Relaxed surfaces of AuCu (P4/mmm)

Miller indices refer to the conventional cell with roughly a = 2.8 Å, c = 3.6 Å. A slab's termination, or an adsorbate's site, needn't be the most stable one. Unless it was free, the lattice is the bulk crystal's, which may come from another functional.

A (101) slab (7 Au and 7 Cu atoms), relaxed in r2SCAN:
14
Lattice="2.8645 0 0 0 4.5545 0 0 0 27.5821" pbc="T T F"
Au 0 0.2 7.049
Cu 1.432 2.449 7.184
Cu 1.432 0.679 9.253
Au 0 2.953 9.394
Au 0 0.909 11.516
Cu 1.432 3.18 11.613
Cu 1.432 1.427 13.791
Au 0 3.704 13.791
Cu 1.432 4.229 15.969
Au 0 1.945 16.066
Au 0 4.456 18.188
Cu 1.432 2.175 18.329
Cu 1.432 0.405 20.398
Au 0 2.654 20.533

A (100) slab (10 Au and 10 Cu atoms), relaxed in r2SCAN:
20
Lattice="2.8645 0 0 0 7.0819 0 0 0 28.5424" pbc="T T F"
Cu 1.432 5.311 7.516
Au 0 0.194 8.43
Au 0 3.347 8.43
Cu 1.432 5.311 9.932
Cu 1.432 1.77 10.004
Au 0 3.57 11.389
Au 0 7.053 11.389
Cu 1.432 1.77 12.803
Cu 1.432 5.311 12.836
Au 0 0 14.271
Au 0 3.541 14.271
Cu 1.432 1.77 15.706
Cu 1.432 5.311 15.739
Au 0 0.029 17.153
Au 0 3.512 17.153
Cu 1.432 5.311 18.539
Cu 1.432 1.77 18.611
Au 0 3.735 20.113
Au 0 6.888 20.113
Cu 1.432 1.77 21.026

A (110) slab (8 Au and 8 Cu atoms), relaxed in r2SCAN:
16
Lattice="3.541 0 0 0 4.051 0 0 0 28.3984" pbc="T T F"
Au 0 0 7.105
Cu 1.77 2.025 7.192
Cu 1.77 0 9.101
Au 0 2.025 9.151
Au 0 0 11.162
Cu 1.77 2.025 11.156
Cu 1.77 0 13.187
Au 0 2.025 13.187
Au 0 0 15.212
Cu 1.77 2.025 15.212
Cu 1.77 0 17.242
Au 0 2.025 17.236
Au 0 0 19.247
Cu 1.77 2.025 19.298
Cu 1.77 0 21.207
Au 0 2.025 21.293

A (201) slab (24 Au and 24 Cu atoms), relaxed in r2SCAN:
48
Lattice="2.8645 0 0 0 15.2786 0 0 0 30.1528" pbc="T T F"
Cu 1.432 0.988 7.448
Au 0 6.628 7.718
Au 0 14.151 7.746
Cu 1.432 12.04 8.453
Cu 1.432 4.623 8.619
Au 0 9.918 8.908
Au 0 2.459 9.009
Cu 1.432 7.792 9.559
Cu 1.432 0.135 9.783
Au 0 13.168 10.413
Au 0 5.743 10.606
Cu 1.432 3.476 11.05
Cu 1.432 10.906 10.988
Au 0 8.672 11.641
Au 0 1.283 11.737
Cu 1.432 14.331 12.326
Cu 1.432 6.635 12.669
Au 0 12.1 13.005
Au 0 4.387 13.14
Cu 1.432 9.892 13.519
Cu 1.432 2.224 13.814
Au 0 0.012 14.353
Au 0 7.857 14.557
Cu 1.432 13.09 15.049
Cu 1.432 5.592 15.104
Au 0 10.825 15.596
Au 0 3.391 15.799
Cu 1.432 1.18 16.339
Cu 1.432 8.79 16.634
Au 0 14.295 17.013
Au 0 6.582 17.148
Cu 1.432 12.047 17.484
Cu 1.432 4.351 17.827
Au 0 2.121 18.416
Au 0 10.01 18.512
Cu 1.432 15.205 19.103
Cu 1.432 7.776 19.165
Au 0 12.939 19.547
Au 0 5.514 19.74
Cu 1.432 3.268 20.37
Cu 1.432 10.89 20.594
Au 0 0.945 21.143
Au 0 8.764 21.245
Cu 1.432 14.059 21.534
Cu 1.432 6.642 21.7
Au 0 4.531 22.407
Au 0 12.054 22.434
Cu 1.432 2.415 22.705
